Relaxed structures: Pm-3m ScRh3(100) on Fm-3m Au(100)

5 cells of ScRh3(100) on 9 of Au(100), with [02-1] along [011]; the film is strained by +0.2% and +0.2% in the plane and −0.2% along its normal. The learned potential PET-MAD placed the film on the substrate, for up to three pairs of terminations. DFT then relaxed up to 6 Å on each side of the interface, with the rest of the substrate held and the rest of the film rigid, and the same atoms of each slab alone.

The interface (54 Au, 45 Rh and 15 Sc atoms), relaxed in r2SCAN+rVV10:
114
Lattice="8.722 0 0 0 8.722 0 0 0 35.84" pbc="T T F"
Au 1.456 1.448 6.828
Au 4.364 1.448 6.828
Au 7.271 1.448 6.828
Au 1.456 4.355 6.828
Au 4.364 4.355 6.828
Au 7.271 4.355 6.828
Au 1.456 7.262 6.828
Au 4.364 7.262 6.828
Au 7.271 7.262 6.828
Au 0.001 2.9 8.865
Au 2.908 2.9 8.865
Au 5.816 2.9 8.865
Au 0.001 5.807 8.865
Au 2.908 5.807 8.865
Au 5.816 5.807 8.865
Au 0.001 8.715 8.865
Au 2.908 8.715 8.865
Au 5.816 8.715 8.865
Au 1.46 1.457 10.933
Au 4.368 1.457 10.933
Au 7.275 1.457 10.933
Au 1.46 4.364 10.933
Au 4.368 4.364 10.933
Au 7.275 4.364 10.933
Au 1.46 7.271 10.933
Au 4.368 7.271 10.933
Au 7.275 7.271 10.933
Au 5.84 0.052 12.938
Au 2.898 8.677 12.939
Au 0.042 2.895 12.963
Au 2.995 2.861 12.979
Au 5.866 2.991 13.002
Au 2.871 5.738 13.002
Au 8.695 5.835 12.964
Au 5.743 5.869 12.978
Au 0.008 0.004 13.055
Au 4.554 1.489 14.948
Au 4.187 7.237 14.948
Au 1.528 4.161 14.952
Au 7.206 4.568 14.952
Au 1.672 1.255 15.081
Au 7.481 1.686 15.14
Au 1.262 7.043 15.14
Au 7.069 7.474 15.082
Au 4.371 4.361 15.977
Au 0.011 0.001 17.236
Au 6.01 0.77 17.305
Au 0.773 2.707 17.302
Au 7.972 6.017 17.301
Au 2.735 7.952 17.306
Au 3.477 2.006 17.367
Au 6.764 3.468 17.387
Au 1.982 5.255 17.386
Au 5.268 6.716 17.366
Rh 4.373 0 19.409
Rh 7.837 1.737 19.38
Rh 0.908 6.985 19.38
Sc 7.015 7.835 19.45
Sc 1.73 0.888 19.45
Sc 5.204 2.605 19.511
Rh 2.589 3.505 19.464
Sc 0.011 4.362 19.493
Rh 6.155 5.218 19.463
Sc 3.541 6.118 19.511
Rh 0.011 0 21.343
Rh 6.123 0.866 21.35
Rh 4.372 4.361 21.348
Rh 3.488 1.728 21.353
Rh 0.873 2.609 21.361
Rh 6.995 3.467 21.361
Rh 1.75 5.255 21.361
Rh 7.872 6.113 21.361
Rh 5.257 6.995 21.353
Rh 2.622 7.856 21.35
Rh 4.373 0 23.306
Sc 1.754 0.871 23.278
Rh 7.867 1.738 23.303
Sc 5.242 2.614 23.271
Rh 2.622 3.487 23.298
Sc 0.011 4.361 23.278
Rh 6.123 5.235 23.298
Sc 3.503 6.109 23.271
Rh 0.878 6.984 23.303
Sc 6.991 7.852 23.278
Rh 0.011 0 25.216
Rh 6.117 0.874 25.216
Rh 3.5 1.744 25.216
Rh 0.883 2.618 25.216
Rh 6.989 3.488 25.216
Rh 4.372 4.362 25.216
Rh 1.756 5.233 25.216
Rh 7.861 6.107 25.216
Rh 5.245 6.977 25.216
Rh 2.628 7.851 25.216
Sc 1.757 0.877 27.133
Sc 5.246 2.621 27.133
Sc 0.013 4.366 27.133
Sc 3.501 6.11 27.133
Sc 6.99 7.854 27.133
Rh 4.372 0.001 27.159
Rh 7.861 1.746 27.159
Rh 2.628 3.49 27.159
Rh 6.117 5.234 27.159
Rh 0.883 6.979 27.159
Rh 6.116 0.872 28.978
Rh 3.504 1.739 28.978
Rh 0.883 2.617 28.978
Rh 6.993 3.483 28.978
Rh 4.372 4.361 28.978
Rh 1.76 5.228 28.978
Rh 7.861 6.105 28.978
Rh 5.249 6.972 28.978
Rh 2.627 7.85 28.978
Rh 0.015 8.717 28.978

The strained slab of Pm-3m ScRh3(100) alone (45 Rh and 15 Sc atoms), relaxed in r2SCAN+rVV10:
60
Lattice="8.722 0 0 0 8.722 0 0 0 23.04" pbc="T T F"
Sc 1.753 0.872 6.72
Sc 5.242 2.617 6.72
Sc 0.008 4.361 6.72
Sc 3.497 6.105 6.72
Sc 6.986 7.85 6.72
Rh 4.369 0 6.836
Rh 7.858 1.745 6.836
Rh 2.625 3.489 6.836
Rh 6.114 5.233 6.836
Rh 0.88 6.978 6.836
Rh 0.008 0 8.663
Rh 6.114 0.872 8.663
Rh 3.497 1.744 8.664
Rh 0.88 2.617 8.664
Rh 6.986 3.489 8.663
Rh 4.369 4.361 8.663
Rh 1.753 5.233 8.663
Rh 7.858 6.106 8.663
Rh 5.241 6.978 8.663
Rh 2.625 7.85 8.663
Rh 4.369 0 10.625
Sc 1.752 0.873 10.591
Rh 7.858 1.744 10.625
Sc 5.241 2.617 10.591
Rh 2.625 3.489 10.625
Sc 0.008 4.362 10.591
Rh 6.114 5.233 10.625
Sc 3.497 6.106 10.591
Rh 0.88 6.978 10.625
Sc 6.986 7.85 10.591
Rh 0.008 0 12.527
Rh 6.113 0.874 12.527
Rh 3.497 1.744 12.527
Rh 0.88 2.618 12.527
Rh 6.986 3.488 12.527
Rh 4.369 4.362 12.527
Rh 1.752 5.233 12.527
Rh 7.857 6.107 12.527
Rh 5.241 6.977 12.527
Rh 2.624 7.851 12.527
Sc 1.754 0.877 14.444
Sc 5.242 2.621 14.444
Sc 0.009 4.366 14.444
Sc 3.498 6.11 14.444
Sc 6.987 7.854 14.444
Rh 4.369 0.001 14.469
Rh 7.857 1.746 14.469
Rh 2.624 3.49 14.469
Rh 6.113 5.234 14.469
Rh 0.88 6.979 14.469
Rh 6.113 0.872 16.289
Rh 3.501 1.739 16.289
Rh 0.879 2.617 16.289
Rh 6.989 3.483 16.289
Rh 4.368 4.361 16.289
Rh 1.756 5.228 16.289
Rh 7.857 6.105 16.289
Rh 5.245 6.972 16.289
Rh 2.624 7.85 16.289
Rh 0.012 8.717 16.289

The interface (54 Au, 45 Rh and 15 Sc atoms), relaxed in r2SCAN+rVV10:
114
Lattice="8.722 0 0 0 8.722 0 0 0 35.84" pbc="T T F"
Au 1.456 1.448 6.854
Au 4.364 1.448 6.854
Au 7.271 1.448 6.854
Au 1.456 4.355 6.854
Au 4.364 4.355 6.854
Au 7.271 4.355 6.854
Au 1.456 7.262 6.854
Au 4.364 7.262 6.854
Au 7.271 7.262 6.854
Au 0.001 2.9 8.891
Au 2.908 2.9 8.891
Au 5.816 2.9 8.891
Au 0.001 5.807 8.891
Au 2.908 5.807 8.891
Au 5.816 5.807 8.891
Au 0.001 8.715 8.891
Au 2.908 8.715 8.891
Au 5.816 8.715 8.891
Au 1.46 1.457 10.959
Au 4.368 1.457 10.959
Au 7.275 1.457 10.959
Au 1.46 4.364 10.959
Au 4.368 4.364 10.959
Au 7.275 4.364 10.959
Au 1.46 7.271 10.959
Au 4.368 7.271 10.959
Au 7.275 7.271 10.959
Au 5.786 0.027 12.976
Au 2.833 0.058 13.018
Au 2.939 2.947 12.974
Au 8.712 2.872 12.976
Au 0.094 5.763 13.023
Au 5.861 5.8 12.974
Au 2.971 5.902 13.021
Au 8.676 8.641 13.02
Au 5.826 2.913 13.096
Au 1.271 1.398 14.959
Au 1.666 4.416 14.96
Au 7.33 7.077 14.959
Au 4.313 7.471 14.959
Au 7.054 1.226 15.152
Au 4.144 1.689 15.152
Au 7.517 4.136 15.152
Au 4.607 4.6 15.152
Au 1.471 7.271 15.891
Au 5.088 0.171 17.256
Au 8.575 2.163 17.258
Au 5.835 2.911 17.252
Au 3.095 3.659 17.258
Au 6.585 5.65 17.26
Au 2.378 0.902 17.358
Au 0.572 4.919 17.36
Au 3.829 6.368 17.36
Au 7.846 8.174 17.357
Rh 6.734 1.165 19.318
Rh 4.091 2.013 19.319
Rh 7.582 3.808 19.319
Rh 4.939 4.656 19.32
Rh 0.638 0.311 19.401
Rh 1.475 2.91 19.359
Rh 2.313 5.51 19.402
Rh 8.437 6.434 19.401
Rh 5.836 7.273 19.359
Rh 3.237 8.11 19.401
Sc 4.969 0.308 21.233
Sc 8.44 2.043 21.233
Rh 5.837 2.911 21.225
Sc 3.233 3.778 21.233
Sc 6.705 5.514 21.233
Rh 2.358 1.177 21.28
Rh 0.594 4.644 21.28
Rh 4.103 6.39 21.28
Sc 1.476 7.272 21.266
Rh 7.57 8.154 21.28
Rh 0.603 0.303 23.172
Rh 6.706 1.177 23.173
Rh 4.103 2.042 23.172
Rh 1.476 2.911 23.174
Rh 7.571 3.78 23.172
Rh 4.967 4.644 23.172
Rh 2.349 5.519 23.172
Rh 8.445 6.398 23.172
Rh 5.837 7.272 23.174
Rh 3.229 8.145 23.172
Sc 4.964 0.296 25.093
Rh 2.348 1.166 25.11
Sc 8.453 2.04 25.093
Rh 5.837 2.91 25.11
Sc 3.22 3.784 25.093
Rh 0.603 4.654 25.11
Sc 6.708 5.529 25.093
Rh 4.092 6.399 25.11
Sc 1.475 7.273 25.093
Rh 7.581 8.143 25.11
Rh 0.604 0.293 27.033
Rh 6.712 1.165 27.034
Rh 4.093 2.038 27.033
Rh 1.478 2.91 27.034
Rh 7.582 3.782 27.033
Rh 4.967 4.654 27.034
Rh 2.349 5.527 27.033
Rh 8.456 6.398 27.034
Rh 5.837 7.271 27.033
Rh 3.223 8.143 27.034
Sc 4.969 0.293 28.936
Rh 2.352 1.165 28.909
Sc 8.458 2.037 28.936
Rh 5.841 2.91 28.909
Sc 3.225 3.782 28.936
Rh 0.608 4.654 28.909
Sc 6.714 5.526 28.936
Rh 4.096 6.398 28.909
Sc 1.48 7.271 28.936
Rh 7.585 8.143 28.909

The strained slab of Pm-3m ScRh3(100) alone (45 Rh and 15 Sc atoms), relaxed in r2SCAN+rVV10:
60
Lattice="8.722 0 0 0 8.722 0 0 0 23.04" pbc="T T F"
Rh 0.603 0.294 6.749
Rh 6.708 1.166 6.749
Rh 4.092 2.038 6.749
Rh 1.475 2.911 6.749
Rh 7.58 3.783 6.749
Rh 4.964 4.655 6.749
Rh 2.347 5.527 6.749
Rh 8.453 6.399 6.749
Rh 5.836 7.272 6.749
Rh 3.22 8.144 6.749
Sc 4.964 0.294 8.595
Rh 2.347 1.166 8.628
Sc 8.453 2.039 8.595
Rh 5.836 2.911 8.628
Sc 3.22 3.783 8.595
Rh 0.603 4.655 8.628
Sc 6.708 5.527 8.595
Rh 4.092 6.399 8.628
Sc 1.475 7.272 8.595
Rh 7.581 8.144 8.628
Rh 0.603 0.294 10.529
Rh 6.708 1.166 10.529
Rh 4.092 2.039 10.529
Rh 1.475 2.91 10.529
Rh 7.58 3.783 10.529
Rh 4.964 4.655 10.529
Rh 2.347 5.527 10.529
Rh 8.453 6.399 10.529
Rh 5.836 7.272 10.529
Rh 3.22 8.144 10.529
Sc 4.963 0.296 12.446
Sc 8.452 2.04 12.446
Sc 3.219 3.784 12.446
Sc 6.707 5.529 12.446
Sc 1.474 7.273 12.446
Rh 2.347 1.166 12.463
Rh 5.836 2.91 12.463
Rh 0.603 4.654 12.463
Rh 4.091 6.399 12.463
Rh 7.58 8.143 12.463
Rh 0.603 0.293 14.387
Rh 6.711 1.165 14.387
Rh 4.092 2.038 14.387
Rh 1.478 2.91 14.387
Rh 7.581 3.782 14.387
Rh 4.966 4.654 14.387
Rh 2.348 5.527 14.387
Rh 8.455 6.399 14.387
Rh 5.837 7.271 14.387
Rh 3.222 8.143 14.387
Sc 4.968 0.293 16.29
Rh 2.351 1.165 16.262
Sc 8.457 2.038 16.29
Rh 5.84 2.91 16.262
Sc 3.224 3.782 16.29
Rh 0.607 4.654 16.262
Sc 6.713 5.526 16.29
Rh 4.096 6.398 16.262
Sc 1.48 7.271 16.29
Rh 7.584 8.143 16.262
